Relaxed crystal structures

Pr2HgO2 (I4/mmm), relaxed in r2SCAN:
{"group": "I4/mmm", "cell": {"a": 4.159, "c": 12.459}, "sites": [["Pr", "4e", 0, 0, 0.3421], ["Hg", "2a", 0, 0, 0], ["O", "4d", 0, 0.5, 0.25]]}

Pr2CdO2 (I4/mmm), relaxed in r2SCAN:
{"group": "I4/mmm", "cell": {"a": 4.176, "c": 12.614}, "sites": [["Pr", "4e", 0, 0, 0.3402], ["Cd", "2a", 0, 0, 0], ["O", "4d", 0, 0.5, 0.25]]}

Ac2HgO2 (I4/mmm), relaxed in r2SCAN:
{"group": "I4/mmm", "cell": {"a": 4.29, "c": 13.536}, "sites": [["Hg", "2a", 0, 0, 0], ["Ac", "4e", 0, 0, 0.3423], ["O", "4d", 0, 0.5, 0.25]]}

PbPr2O2 (I4/mmm), relaxed in r2SCAN:
{"group": "I4/mmm", "cell": {"a": 3.998, "c": 14.804}, "sites": [["Pr", "4e", 0, 0, 0.3324], ["Pb", "2a", 0, 0, 0], ["O", "4d", 0, 0.5, 0.25]]}

Tb2SbO2 (I4/mmm), relaxed in r2SCAN:
{"group": "I4/mmm", "cell": {"a": 3.851, "c": 13.341}, "sites": [["Tb", "4e", 0, 0, 0.3346], ["Sb", "2a", 0, 0, 0], ["O", "4d", 0, 0.5, 0.25]]}
